Relaxed structures from a DFT study of the intrinsic stacking fault on (111) in a random zinc-blende Cd0.917Zn0.083Te alloy

They can include metastable forms and reference structures, such as a clean host or a free molecule. Learned potentials proposed many of the starting structures, and made any amorphous part.

The alloy (Cd66Te72Zn6), relaxed in r2SCAN:
144
Lattice="13.83 -7.9848 0 0 15.9695 0 2.305 1.3308 22.6034" pbc="T T T"
Cd 2.232 1.343 0.413
Cd 13.828 5.344 0.411
Cd 11.572 9.331 0.422
Cd 9.267 -2.657 0.463
Zn 13.826 -2.652 0.497
Cd 6.927 1.349 0.522
Cd 11.526 1.325 0.513
Cd 4.55 5.326 0.479
Cd 9.218 5.293 0.497
Cd 2.282 9.275 0.452
Cd 6.93 9.303 0.475
Cd 4.617 13.301 0.492
Te 13.818 -2.642 3.17
Te 13.835 5.323 3.25
Te 9.223 -2.671 3.294
Te 2.308 1.332 3.257
Te 9.217 5.175 3.336
Te 4.587 5.336 3.311
Te 2.277 9.33 3.282
Te 6.911 9.284 3.313
Te 11.535 9.282 3.26
Te 4.632 13.306 3.325
Te 7.043 1.404 3.363
Te 11.412 1.418 3.359
Cd 13.826 -5.301 4.204
Cd 11.528 -1.299 4.198
Cd 4.635 2.655 4.219
Cd 11.507 6.608 4.209
Cd 2.265 6.672 4.248
Cd 9.234 10.624 4.234
Cd 2.301 14.64 4.233
Cd 6.94 -1.295 4.253
Zn 9.225 2.67 4.26
Cd 13.804 2.673 4.269
Cd 6.94 6.604 4.255
Cd 4.594 10.627 4.279
Te 9.249 2.676 6.942
Te 13.82 -5.291 7.05
Te 11.533 -1.339 7.04
Te 11.552 6.639 7.043
Te 6.889 -1.346 7.089
Te 13.956 2.613 7.117
Te 4.601 2.687 7.059
Te 6.946 6.634 7.092
Te 2.292 6.793 7.1
Te 4.485 10.573 7.125
Te 9.214 10.625 7.076
Te 2.289 14.64 7.069
Cd 9.223 -2.666 8.005
Cd 13.852 -2.628 8.035
Cd 2.292 1.342 8.002
Cd 11.554 1.341 7.955
Cd 6.941 1.355 7.97
Cd 4.584 5.365 8
Zn 2.297 9.31 8.006
Cd 6.875 9.311 8.01
Cd 11.536 9.294 8.037
Cd 4.572 13.271 8.032
Cd 9.269 5.308 8.053
Cd 13.833 5.301 8.054
Te 2.281 9.314 10.686
Te 9.215 -2.68 10.844
Te 2.313 1.335 10.838
Te 11.515 1.326 10.8
Te 6.957 1.365 10.813
Te 4.643 5.345 10.838
Te 6.911 9.323 10.844
Te 13.826 -2.708 10.871
Te 9.385 5.409 10.908
Te 13.714 5.39 10.895
Te 11.533 9.173 10.885
Te 4.564 13.329 10.871
Cd 13.826 2.673 11.725
Cd 4.569 10.633 11.745
Cd 13.812 -5.387 11.824
Cd 6.907 -1.309 11.775
Cd 11.522 -1.331 11.78
Cd 4.629 2.671 11.764
Cd 9.253 2.713 11.794
Cd 2.306 6.67 11.757
Cd 6.979 6.652 11.779
Zn 11.569 6.674 11.826
Cd 9.251 10.614 11.78
Cd 2.241 14.653 11.829
Te 11.676 6.738 14.518
Te 11.52 -1.353 14.615
Te 6.868 -1.303 14.613
Te 13.839 2.644 14.563
Te 4.621 2.667 14.597
Te 9.241 2.685 14.621
Te 2.303 6.617 14.598
Te 6.951 6.667 14.613
Te 4.574 10.647 14.582
Te 9.226 10.655 14.61
Te 13.828 -5.464 14.662
Te 2.183 14.699 14.67
Cd 9.209 0.002 15.55
Cd 13.833 -0.011 15.544
Cd 11.565 4.061 15.489
Cd 4.608 7.978 15.542
Cd 9.306 7.971 15.509
Zn 13.838 7.987 15.541
Cd 6.895 11.981 15.516
Cd 11.554 -4.024 15.575
Cd 4.546 0.017 15.584
Cd 2.287 3.941 15.564
Cd 6.918 4.003 15.57
Cd 2.279 11.997 15.556
Te 13.937 8.042 18.237
Te 11.541 4.024 18.33
Te 9.263 7.988 18.346
Te 11.544 -3.988 18.408
Te 9.184 0.015 18.382
Te 13.827 -0.025 18.376
Te 4.486 0.068 18.422
Te 2.297 3.847 18.406
Te 6.89 4.004 18.404
Te 4.597 7.96 18.377
Te 2.302 11.945 18.39
Te 6.895 11.99 18.352
Zn 2.27 1.309 19.238
Cd 9.211 -2.662 19.312
Cd 6.863 1.335 19.345
Cd 11.519 1.35 19.29
Cd 9.224 5.326 19.31
Cd 13.847 5.386 19.263
Cd 6.927 9.308 19.277
Cd 11.599 9.289 19.292
Cd 4.588 13.339 19.303
Cd 13.877 -2.686 19.357
Cd 4.551 5.297 19.354
Cd 2.294 9.282 19.372
Te 2.284 1.315 21.923
Te 9.246 -2.661 22.144
Te 11.522 1.344 22.127
Te 9.185 5.335 22.143
Te 13.828 5.309 22.101
Te 6.921 9.315 22.112
Te 11.555 9.297 22.134
Te 4.618 13.287 22.133
Te 13.962 -2.59 22.195
Te 6.905 1.35 22.18
Te 4.468 5.396 22.193
Te 2.278 9.184 22.215

The alloy (Cd66Te72Zn6), relaxed in r2SCAN:
144
Lattice="13.83 -7.9848 0 0 15.9695 0 -2.305 1.3308 22.6019" pbc="T T T"
Cd 11.569 -6.642 0.43
Cd 2.233 1.344 0.421
Cd 4.55 5.319 0.45
Cd 6.933 9.302 0.449
Cd -0.004 13.331 0.421
Cd 4.617 -2.663 0.484
Cd 9.269 -2.656 0.472
Cd 11.517 1.319 0.477
Cd 6.929 1.354 0.535
Zn -0.017 5.335 0.5
Cd 9.222 5.284 0.514
Cd 2.277 9.278 0.492
Te -0.03 5.349 3.173
Te 4.637 -2.652 3.315
Te 9.24 -2.666 3.305
Te 2.318 1.335 3.267
Te 11.401 1.407 3.318
Te 4.597 5.32 3.278
Te 2.272 9.334 3.326
Te 6.925 9.279 3.285
Te 11.536 9.276 3.268
Te 0.003 13.312 3.261
Te 7.052 1.409 3.378
Te 9.226 5.157 3.355
Cd 2.305 -1.328 4.238
Cd 6.949 -1.296 4.245
Cd 11.528 -1.277 4.24
Cd 0 2.688 4.195
Cd 4.644 2.66 4.24
Cd 2.278 6.643 4.217
Cd 6.938 6.601 4.217
Cd 11.505 6.607 4.238
Cd 9.233 10.625 4.23
Zn 9.248 2.647 4.286
Cd 4.624 10.636 4.253
Cd -0.068 10.655 4.259
Te 9.346 2.604 6.981
Te -0.007 2.705 7.038
Te 9.213 -5.304 7.072
Te 6.915 -1.336 7.078
Te 11.531 -1.188 7.093
Te 4.634 2.674 7.083
Te 2.326 6.633 7.06
Te 6.939 6.635 7.051
Te 11.509 6.655 7.073
Te -0.128 10.584 7.107
Te 4.601 10.626 7.092
Te 2.271 14.624 7.076
Cd 11.529 -6.64 8.001
Cd 9.253 -2.628 8.019
Cd 2.298 1.342 7.998
Cd 6.982 1.348 7.971
Zn 11.505 1.341 7.96
Cd 9.223 5.269 8.018
Cd -0.017 5.371 8.018
Cd 2.254 9.305 7.994
Cd 6.925 9.288 8.048
Cd -0.038 13.273 8.033
Cd 4.596 13.305 8.021
Cd 4.646 5.338 8.076
Te 11.488 1.339 10.65
Te 11.537 -6.651 10.838
Te 6.925 1.33 10.813
Te 2.333 1.359 10.836
Te 2.294 9.323 10.832
Te 9.22 -2.707 10.86
Te 0.032 5.346 10.85
Te 4.769 5.42 10.926
Te 9.102 5.384 10.869
Te 6.92 9.175 10.893
Te -0.048 13.327 10.87
Te 4.599 13.293 10.857
Cd 11.522 -1.299 11.742
Cd 9.228 2.683 11.74
Cd -0.053 10.627 11.729
Cd 2.288 -1.316 11.792
Cd 6.918 -1.333 11.777
Cd 0.012 2.672 11.784
Cd 4.645 2.712 11.777
Cd 2.362 6.662 11.793
Zn 6.964 6.673 11.825
Cd 11.454 6.663 11.818
Cd 4.631 10.612 11.781
Cd 9.205 10.586 11.818
Te 7.07 6.737 14.517
Te 6.91 -1.354 14.612
Te 11.521 -1.363 14.587
Te 9.234 2.646 14.572
Te 0.008 2.669 14.613
Te 4.631 2.685 14.61
Te 2.339 6.67 14.623
Te -0.04 10.644 14.57
Te 4.612 10.653 14.61
Te 2.253 14.663 14.626
Te 11.402 6.714 14.662
Te 9.217 10.507 14.658
Cd 4.598 0.004 15.543
Cd 9.223 -0.013 15.544
Cd 6.953 4.06 15.484
Cd -0.008 7.98 15.543
Cd 4.7 7.97 15.51
Zn 9.231 7.989 15.538
Cd 2.279 11.974 15.519
Cd 11.501 -4.037 15.563
Cd 2.313 4.003 15.572
Cd 11.505 4.016 15.559
Cd 6.942 11.944 15.572
Cd -0.07 15.984 15.59
Te 9.333 8.043 18.234
Te 6.937 4.022 18.325
Te 4.655 7.989 18.348
Te 11.516 -4.138 18.406
Te 6.936 -3.991 18.406
Te 4.573 0.015 18.375
Te 9.221 -0.025 18.377
Te 2.283 4.007 18.406
Te 11.527 3.961 18.391
Te -0.011 7.958 18.375
Te 2.286 11.99 18.355
Te -0.122 16.035 18.43
Zn 11.493 9.295 19.242
Cd 4.605 -2.66 19.308
Cd 2.257 1.338 19.345
Cd 6.908 1.348 19.281
Cd 4.622 5.324 19.305
Cd 9.241 5.388 19.258
Cd 2.316 9.309 19.28
Cd 6.995 9.285 19.291
Cd -0.019 13.337 19.315
Cd 9.266 -2.687 19.357
Cd 11.52 1.298 19.372
Cd -0.06 5.295 19.354
Te 11.505 9.301 21.928
Te 4.638 -2.656 22.141
Te 6.899 1.339 22.117
Te 4.582 5.333 22.138
Te 9.22 5.312 22.095
Te 2.299 9.32 22.115
Te 6.949 9.286 22.132
Te 0.004 13.284 22.145
Te 9.346 -2.595 22.195
Te 11.504 1.201 22.215
Te 2.298 1.358 22.179
Te -0.154 5.395 22.193

The alloy (Cd66Te72Zn6), relaxed in r2SCAN:
144
Lattice="13.83 -7.9848 0 0 15.9695 0 0 -2.6616 22.6012" pbc="T T T"
Cd 11.578 -6.64 0.439
Cd 2.226 1.348 0.427
Cd 13.825 5.347 0.412
Cd 4.619 -2.665 0.49
Cd 9.269 -2.654 0.481
Zn 13.817 -2.655 0.478
Cd 6.92 1.346 0.502
Cd 11.519 1.31 0.497
Cd 4.548 5.321 0.482
Cd 9.221 5.292 0.505
Cd 2.282 9.267 0.484
Cd 6.935 9.298 0.458
Te 13.801 -2.644 3.146
Te 11.551 -6.686 3.279
Te 9.236 -2.657 3.314
Te 4.642 -2.645 3.323
Te 2.301 1.348 3.274
Te 7.037 1.403 3.34
Te 11.4 1.393 3.34
Te 9.221 5.175 3.345
Te 4.585 5.33 3.315
Te 2.278 9.317 3.317
Te 6.924 9.276 3.293
Te 0.002 13.325 3.251
Cd 9.237 -5.343 4.217
Cd 13.828 -5.274 4.237
Cd 2.306 -1.32 4.232
Cd 11.547 -1.304 4.25
Cd 4.644 2.651 4.231
Zn 9.22 2.656 4.228
Cd 13.777 2.677 4.222
Cd 2.244 6.636 4.247
Cd 11.505 6.612 4.244
Cd 4.618 10.637 4.245
Cd 6.95 -1.281 4.266
Cd 6.937 6.603 4.254
Te 9.244 2.645 6.905
Te 9.221 -5.331 7.056
Te 13.825 -5.169 7.091
Te 11.66 -1.385 7.102
Te 2.298 -1.298 7.068
Te 6.947 -1.313 7.103
Te 4.638 2.641 7.073
Te 13.814 2.67 7.062
Te 2.168 6.578 7.097
Te 6.904 6.632 7.091
Te 11.513 6.675 7.081
Te 4.582 10.627 7.084
Cd 11.552 -6.615 8.023
Cd 4.611 -2.655 8.009
Cd 9.279 -2.661 7.995
Zn 13.826 -2.659 8.014
Cd 11.508 1.317 8.003
Cd 2.279 1.383 8.005
Cd 4.556 5.316 7.994
Cd 9.224 5.265 8.013
Cd 13.826 5.335 8.013
Cd 2.263 9.272 8.017
Cd 6.912 9.312 8.02
Cd 6.983 1.366 8.051
Te 13.808 -2.661 10.69
Te 9.227 -2.672 10.833
Te 4.643 -2.637 10.845
Te 2.34 1.352 10.841
Te 4.6 5.332 10.831
Te 0.011 13.31 10.847
Te 11.526 -6.701 10.863
Te 7.086 1.433 10.906
Te 11.398 1.404 10.857
Te 9.225 5.171 10.865
Te 2.255 9.333 10.859
Te 6.908 9.297 10.856
Cd 11.532 -1.3 11.729
Cd 2.264 6.643 11.747
Cd 9.223 -5.335 11.79
Cd 2.319 -1.319 11.781
Cd 6.952 -1.272 11.776
Cd 0.002 2.677 11.757
Cd 4.675 2.667 11.778
Zn 9.268 2.685 11.831
Cd 13.756 2.666 11.814
Cd 6.945 6.612 11.769
Cd 11.501 6.588 11.81
Cd 4.592 10.654 11.789
Te 9.374 2.745 14.518
Te 13.828 -5.361 14.598
Te 9.215 -5.349 14.622
Te 2.313 -1.325 14.61
Te 6.937 -1.304 14.609
Te 11.54 -1.341 14.565
Te 4.647 2.675 14.611
Te 2.271 6.654 14.583
Te 6.921 6.658 14.601
Te 4.559 10.667 14.624
Te 13.705 2.718 14.658
Te 11.519 6.511 14.652
Cd 6.902 -3.986 15.542
Cd 11.529 -4 15.539
Cd 9.259 0.068 15.488
Cd 2.304 3.984 15.54
Cd 7.002 3.978 15.508
Zn 11.537 3.995 15.537
Cd 4.594 7.981 15.524
Cd 13.804 -8.037 15.564
Cd 4.617 0.011 15.569
Cd 13.809 0.023 15.562
Cd 9.247 7.948 15.573
Cd 2.234 11.989 15.584
Te 11.636 4.05 18.234
Te 9.238 0.034 18.328
Te 6.961 4 18.345
Te 13.82 -8.128 18.406
Te 6.876 -3.973 18.375
Te 11.526 -4.014 18.372
Te 4.589 0.016 18.402
Te 2.295 3.968 18.374
Te 0.001 7.958 18.394
Te 4.594 7.999 18.36
Te 9.237 7.989 18.406
Te 2.178 12.041 18.424
Zn 13.796 5.305 19.238
Cd 4.554 -2.655 19.339
Cd 9.214 -2.643 19.278
Cd 2.247 1.304 19.35
Cd 6.922 1.338 19.308
Cd 11.543 1.396 19.265
Cd 4.622 5.316 19.281
Cd 9.3 5.297 19.292
Cd 2.287 9.346 19.319
Cd 6.91 9.322 19.314
Cd 11.568 -6.677 19.352
Cd 13.824 -2.692 19.367
Te 13.81 5.309 21.924
Te 9.209 -2.656 22.113
Te 6.881 1.346 22.141
Te 11.523 1.311 22.103
Te 4.612 5.319 22.117
Te 9.26 5.301 22.133
Te 2.312 9.287 22.149
Te 6.945 9.319 22.147
Te 11.648 -6.589 22.191
Te 13.808 -2.794 22.209
Te 4.588 -2.64 22.173
Te 2.16 1.403 22.188

The alloy (Cd66Te72Zn6), relaxed in r2SCAN:
144
Lattice="13.83 -7.9848 0 0 15.9695 0 -2.305 1.3308 22.6026" pbc="T T T"
Cd 11.571 -6.646 0.416
Cd 2.234 1.339 0.412
Cd 6.938 9.305 0.443
Cd -0.003 13.325 0.437
Cd 4.623 -2.663 0.484
Cd 9.276 -2.652 0.488
Cd 6.922 1.35 0.511
Cd 11.518 1.32 0.506
Zn -0.01 5.333 0.493
Cd 4.539 5.323 0.482
Cd 9.22 5.291 0.497
Cd 2.283 9.274 0.473
Te -0.019 5.345 3.165
Te 4.64 -2.651 3.316
Te 9.248 -2.655 3.323
Te 2.316 1.329 3.257
Te 11.391 1.414 3.348
Te 9.215 5.177 3.337
Te 4.567 5.331 3.315
Te 2.28 9.333 3.305
Te 6.928 9.288 3.279
Te 11.536 9.274 3.253
Te -0.001 13.302 3.279
Te 7.031 1.404 3.351
Cd 2.306 -1.33 4.234
Cd 6.947 -1.29 4.248
Cd 11.553 -1.281 4.242
Cd -0.001 2.683 4.177
Cd 4.637 2.654 4.235
Zn 9.206 2.667 4.247
Cd 6.925 6.61 4.207
Cd 11.499 6.612 4.232
Cd 4.623 10.634 4.243
Cd 9.24 10.627 4.219
Cd 2.251 6.669 4.259
Cd -0.05 10.637 4.263
Te 9.203 2.674 6.921
Te 0.002 2.665 7.016
Te 6.887 6.661 7.036
Te 9.254 -5.326 7.055
Te 6.947 -1.321 7.078
Te 11.668 -1.261 7.09
Te 4.604 2.68 7.073
Te 11.517 6.632 7.063
Te 2.19 6.733 7.107
Te -0.002 10.504 7.106
Te 4.621 10.628 7.077
Te 2.303 14.615 7.067
Cd 6.938 -4 8.003
Cd 11.552 -3.956 8.002
Cd -0.006 0.003 7.996
Cd 4.613 0.001 8.014
Cd 9.284 0.029 7.959
Cd 11.521 3.942 7.967
Cd 2.282 4.033 7.988
Cd 6.933 4.01 8.019
Zn 0.008 7.985 8.004
Cd 9.198 7.97 8.014
Cd 2.286 11.935 8.007
Cd 4.586 7.963 8.055
Te 0.027 7.972 10.686
Te 6.934 -3.991 10.84
Te 11.493 -4.011 10.839
Te 9.23 0.041 10.805
Te 2.298 3.992 10.822
Te 11.525 3.998 10.81
Te 2.331 11.963 10.844
Te -0.042 15.956 10.837
Te 4.611 0.032 10.852
Te 6.929 4.155 10.876
Te 4.753 7.901 10.903
Te 9.102 7.916 10.857
Cd 11.547 -1.317 11.74
Cd 2.33 6.668 11.746
Cd 0 10.616 11.732
Cd 2.292 -1.323 11.786
Cd 6.931 -1.316 11.77
Cd -0.01 2.659 11.775
Cd 4.643 2.719 11.775
Cd 9.203 2.705 11.778
Zn 6.956 6.668 11.815
Cd 11.462 6.656 11.806
Cd 4.643 10.606 11.777
Cd 9.201 10.586 11.814
Te 7.063 6.738 14.515
Te 6.917 -1.354 14.609
Te 11.528 -1.376 14.589
Te 0.007 2.664 14.608
Te 4.628 2.696 14.613
Te 9.215 2.654 14.609
Te 2.322 6.68 14.587
Te -0.025 10.646 14.576
Te 4.615 10.657 14.612
Te 2.259 14.661 14.626
Te 11.403 6.709 14.654
Te 9.221 10.5 14.657
Cd 4.604 0.01 15.536
Cd 9.231 -0.018 15.544
Cd 6.937 4.073 15.515
Cd 4.685 7.968 15.495
Zn 9.23 7.98 15.535
Cd 2.288 11.977 15.535
Cd 11.504 -4.046 15.571
Cd 2.304 4.017 15.556
Cd 11.508 4.012 15.555
Cd -0.011 7.982 15.55
Cd 6.949 11.944 15.568
Cd -0.069 15.979 15.584
Te 9.331 8.038 18.23
Te 6.927 4.029 18.35
Te 4.647 7.988 18.334
Te 11.513 -4.141 18.412
Te 6.935 -3.988 18.402
Te 4.576 0.02 18.369
Te 9.222 -0.027 18.377
Te 2.279 4.013 18.392
Te 11.529 3.963 18.39
Te -0.015 7.961 18.38
Te 2.288 11.994 18.368
Te -0.125 16.034 18.423
Zn 11.49 9.29 19.241
Cd 4.61 -2.653 19.311
Cd 2.254 1.341 19.327
Cd 6.911 1.347 19.286
Cd 4.606 5.333 19.317
Cd 9.243 5.386 19.266
Cd 2.316 9.307 19.28
Cd 6.989 9.285 19.274
Cd -0.021 13.341 19.32
Cd 9.264 -2.687 19.361
Cd 11.514 1.302 19.376
Cd -0.061 5.295 19.352
Te 11.507 9.29 21.927
Te 4.648 -2.65 22.144
Te 6.906 1.339 22.123
Te 4.569 5.34 22.148
Te 9.223 5.308 22.105
Te 2.307 9.313 22.115
Te 6.949 9.289 22.115
Te 0.006 13.286 22.149
Te 9.348 -2.595 22.199
Te 11.5 1.202 22.218
Te 2.294 1.352 22.162
Te -0.149 5.392 22.191

The alloy (Cd66Te72Zn6), relaxed in r2SCAN:
144
Lattice="13.83 -7.9848 0 0 15.9695 0 0 -2.6616 22.6014" pbc="T T T"
Cd 11.572 -6.643 0.424
Cd 2.232 1.344 0.411
Cd 13.826 5.34 0.431
Cd 4.625 -2.659 0.484
Zn 13.816 -2.651 0.492
Cd 9.275 -2.649 0.487
Cd 6.916 1.349 0.506
Cd 11.52 1.319 0.492
Cd 4.542 5.326 0.489
Cd 9.215 5.297 0.501
Cd 2.281 9.277 0.475
Cd 6.938 9.301 0.459
Te 13.8 -2.643 3.164
Te 11.537 -6.701 3.261
Te 9.25 -2.657 3.321
Te 4.651 -2.642 3.316
Te 2.316 1.328 3.256
Te 7.027 1.401 3.344
Te 11.398 1.408 3.333
Te 9.211 5.179 3.339
Te 4.574 5.334 3.323
Te 2.281 9.331 3.307
Te 6.93 9.273 3.296
Te 0.004 13.298 3.272
Cd 9.24 -5.342 4.22
Cd 2.308 -1.333 4.228
Cd 0 2.681 4.181
Cd 4.636 2.656 4.234
Zn 9.212 2.66 4.213
Cd 11.505 6.601 4.232
Cd 2.243 6.66 4.246
Cd 4.625 10.642 4.229
Cd 6.959 -1.287 4.263
Cd 11.546 -1.279 4.254
Cd 13.779 2.652 4.26
Cd 6.929 6.6 4.258
Te 9.214 2.663 6.881
Te 0.002 2.665 7.02
Te 9.25 -5.314 7.056
Te 2.303 -1.357 7.061
Te 6.967 -1.307 7.095
Te 11.648 -1.247 7.104
Te 13.818 2.526 7.104
Te 4.601 2.684 7.073
Te 6.89 6.643 7.091
Te 11.527 6.614 7.064
Te 2.164 6.723 7.092
Te 4.617 10.65 7.062
Cd 13.826 -7.985 7.994
Cd 6.933 -3.991 8.011
Cd 11.555 -3.948 7.998
Cd 4.614 0.002 7.995
Zn 13.827 0.009 7.999
Cd 9.284 0.064 8.017
Cd 11.502 3.925 7.979
Cd 2.279 4.031 8.005
Cd 6.959 3.959 8.02
Cd 4.552 7.978 7.999
Cd 9.224 7.98 8.005
Cd 2.275 11.935 8.01
Te 0.009 7.999 10.68
Te 13.795 -8.004 10.835
Te 6.917 -3.961 10.85
Te 11.53 -3.96 10.836
Te 4.604 -0.002 10.829
Te 11.4 3.917 10.828
Te 2.33 3.98 10.842
Te 4.632 7.969 10.837
Te 9.237 7.988 10.842
Te 2.261 11.957 10.848
Te 9.231 0.179 10.873
Te 7.074 3.904 10.876
Cd 11.529 -1.265 11.727
Cd 2.284 6.667 11.743
Cd 9.225 -5.311 11.787
Cd 2.291 -1.334 11.774
Cd 6.951 -1.274 11.771
Cd 13.756 2.642 11.772
Cd 0 2.655 11.79
Cd 4.673 2.666 11.773
Zn 9.264 2.684 11.822
Cd 6.946 6.605 11.764
Cd 11.506 6.585 11.8
Cd 4.6 10.649 11.785
Te 9.369 2.748 14.516
Te 13.826 -5.376 14.629
Te 9.22 -5.348 14.621
Te 2.312 -1.328 14.609
Te 6.938 -1.299 14.61
Te 11.532 -1.33 14.57
Te 4.643 2.683 14.61
Te 13.703 2.711 14.626
Te 11.526 6.504 14.646
Te 2.27 6.673 14.585
Te 6.916 6.662 14.602
Te 4.565 10.669 14.624
Cd 6.908 -3.983 15.541
Cd 11.529 -3.992 15.541
Cd 9.254 0.076 15.5
Cd 2.3 3.998 15.536
Cd 6.999 3.982 15.51
Zn 11.539 3.987 15.526
Cd 4.595 7.988 15.536
Cd 13.806 -8.052 15.584
Cd 4.614 0.016 15.562
Cd 13.803 0.029 15.568
Cd 9.252 7.943 15.563
Cd 2.228 11.981 15.569
Te 11.639 4.045 18.224
Te 9.234 0.035 18.338
Te 6.958 3.997 18.346
Te 13.82 -8.136 18.421
Te 6.88 -3.976 18.373
Te 11.524 -4.013 18.374
Te 4.584 0.016 18.396
Te 2.296 3.97 18.372
Te 0 7.957 18.397
Te 4.596 7.999 18.368
Te 9.242 7.987 18.398
Te 2.176 12.037 18.411
Zn 13.796 5.294 19.243
Cd 4.553 -2.658 19.322
Cd 9.213 -2.643 19.284
Cd 6.915 1.336 19.312
Cd 11.543 1.397 19.266
Cd 4.623 5.314 19.285
Cd 9.302 5.294 19.278
Cd 2.287 9.348 19.317
Cd 6.917 9.32 19.315
Cd 11.568 -6.676 19.355
Cd 13.824 -2.694 19.37
Cd 2.247 1.307 19.352
Te 13.811 5.299 21.928
Te 9.208 -2.651 22.12
Te 6.874 1.349 22.145
Te 11.522 1.32 22.104
Te 4.612 5.324 22.12
Te 9.255 5.302 22.118
Te 2.314 9.296 22.147
Te 6.953 9.322 22.149
Te 11.651 -6.586 22.194
Te 13.808 -2.791 22.212
Te 4.594 -2.639 22.156
Te 2.158 1.406 22.193

The alloy (Cd66Te72Zn6), relaxed in r2SCAN:
144
Lattice="13.83 -7.9848 0 0 15.9695 0 2.305 1.3308 22.6025" pbc="T T T"
Cd 2.231 1.339 0.399
Cd 13.826 5.337 0.427
Cd 11.569 9.327 0.415
Cd 9.275 -2.654 0.495
Zn 13.818 -2.653 0.489
Cd 11.519 1.319 0.498
Cd 6.922 1.351 0.519
Cd 4.543 5.328 0.495
Cd 9.211 5.293 0.499
Cd 2.277 9.276 0.479
Cd 6.935 9.302 0.452
Cd 4.619 13.308 0.478
Te 13.808 -2.645 3.16
Te 2.313 1.328 3.243
Te 9.249 -2.659 3.33
Te 11.4 1.411 3.34
Te 9.208 5.178 3.338
Te 4.583 5.341 3.329
Te 13.836 5.312 3.268
Te 2.276 9.335 3.311
Te 6.931 9.286 3.288
Te 11.535 9.278 3.251
Te 4.642 13.329 3.309
Te 7.038 1.409 3.359
Cd 13.832 -5.306 4.178
Cd 11.554 -1.281 4.241
Cd 4.63 2.653 4.219
Zn 9.224 2.667 4.245
Cd 11.503 6.608 4.2
Cd 2.247 6.662 4.248
Cd 4.622 10.644 4.227
Cd 9.241 10.624 4.237
Cd 2.304 14.643 4.229
Cd 6.949 -1.287 4.251
Cd 13.776 2.657 4.278
Cd 6.938 6.62 4.257
Te 9.236 2.674 6.918
Te 13.829 -5.331 7.016
Te 11.523 6.626 7.03
Te 6.942 -1.316 7.082
Te 11.662 -1.26 7.087
Te 13.811 2.532 7.124
Te 4.577 2.67 7.054
Te 2.166 6.721 7.095
Te 6.908 6.676 7.089
Te 4.614 10.648 7.059
Te 9.252 10.639 7.075
Te 2.29 14.618 7.061
Cd 6.929 3.976 7.946
Cd 11.558 -3.955 7.996
Cd 4.6 -0.003 8.013
Cd 9.281 0.032 7.964
Zn 13.828 0.007 8.003
Cd 2.268 4.027 8.005
Cd 11.522 3.974 8.025
Cd 4.553 7.978 8.002
Cd 13.807 7.976 8.001
Cd 2.279 11.942 8.004
Cd 6.932 11.974 8.007
Cd 9.252 7.969 8.063
Te 13.834 0.027 10.683
Te 11.546 -3.987 10.833
Te 9.23 0.044 10.811
Te 2.271 3.967 10.842
Te 6.921 3.979 10.79
Te 13.712 7.917 10.847
Te 4.631 7.965 10.842
Te 2.312 11.987 10.841
Te 6.945 11.963 10.844
Te 4.57 -0.02 10.851
Te 11.523 4.154 10.878
Te 9.369 7.905 10.91
Cd 11.549 -1.302 11.735
Cd 13.803 2.677 11.727
Cd 13.808 -5.386 11.813
Cd 6.922 -1.32 11.772
Cd 4.612 2.661 11.763
Cd 9.247 2.711 11.786
Cd 6.967 6.637 11.768
Cd 2.277 6.657 11.753
Zn 11.569 6.671 11.816
Cd 4.619 10.639 11.78
Cd 9.257 10.611 11.781
Cd 2.236 14.648 11.819
Te 11.678 6.735 14.516
Te 6.876 -1.306 14.615
Te 11.532 -1.35 14.579
Te 13.825 2.641 14.571
Te 4.618 2.669 14.6
Te 9.237 2.691 14.618
Te 2.289 6.609 14.599
Te 6.945 6.668 14.607
Te 4.591 10.658 14.615
Te 9.228 10.655 14.615
Te 13.83 -5.471 14.656
Te 2.182 14.697 14.663
Cd 9.223 0.002 15.532
Cd 11.557 4.063 15.502
Cd 4.598 7.974 15.535
Cd 9.304 7.967 15.505
Zn 13.839 7.982 15.54
Cd 6.912 11.988 15.548
Cd 11.56 -4.017 15.557
Cd 4.549 0.013 15.577
Cd 13.828 -0.011 15.555
Cd 2.283 3.936 15.571
Cd 6.915 4.007 15.569
Cd 2.271 11.994 15.551
Te 13.94 8.041 18.233
Te 11.539 4.027 18.34
Te 9.26 7.99 18.342
Te 11.548 -3.983 18.393
Te 9.191 0.015 18.366
Te 13.828 -0.023 18.382
Te 4.488 0.064 18.417
Te 2.298 3.844 18.412
Te 6.89 4.008 18.401
Te 4.597 7.958 18.372
Te 2.301 11.948 18.387
Te 6.904 11.996 18.378
Zn 2.272 1.305 19.238
Cd 9.226 -2.653 19.32
Cd 6.868 1.334 19.326
Cd 11.517 1.351 19.291
Cd 9.221 5.331 19.315
Cd 13.849 5.388 19.268
Cd 6.924 9.305 19.283
Cd 11.6 9.292 19.276
Cd 4.586 13.339 19.311
Cd 13.876 -2.687 19.356
Cd 4.552 5.298 19.356
Cd 2.299 9.286 19.371
Te 2.282 1.305 21.923
Te 11.513 1.338 22.127
Te 9.175 5.339 22.147
Te 13.825 5.31 22.105
Te 6.912 9.315 22.12
Te 11.556 9.292 22.117
Te 4.615 13.284 22.141
Te 9.257 -2.653 22.151
Te 13.955 -2.593 22.194
Te 6.906 1.353 22.16
Te 4.465 5.397 22.195
Te 2.28 9.185 22.214
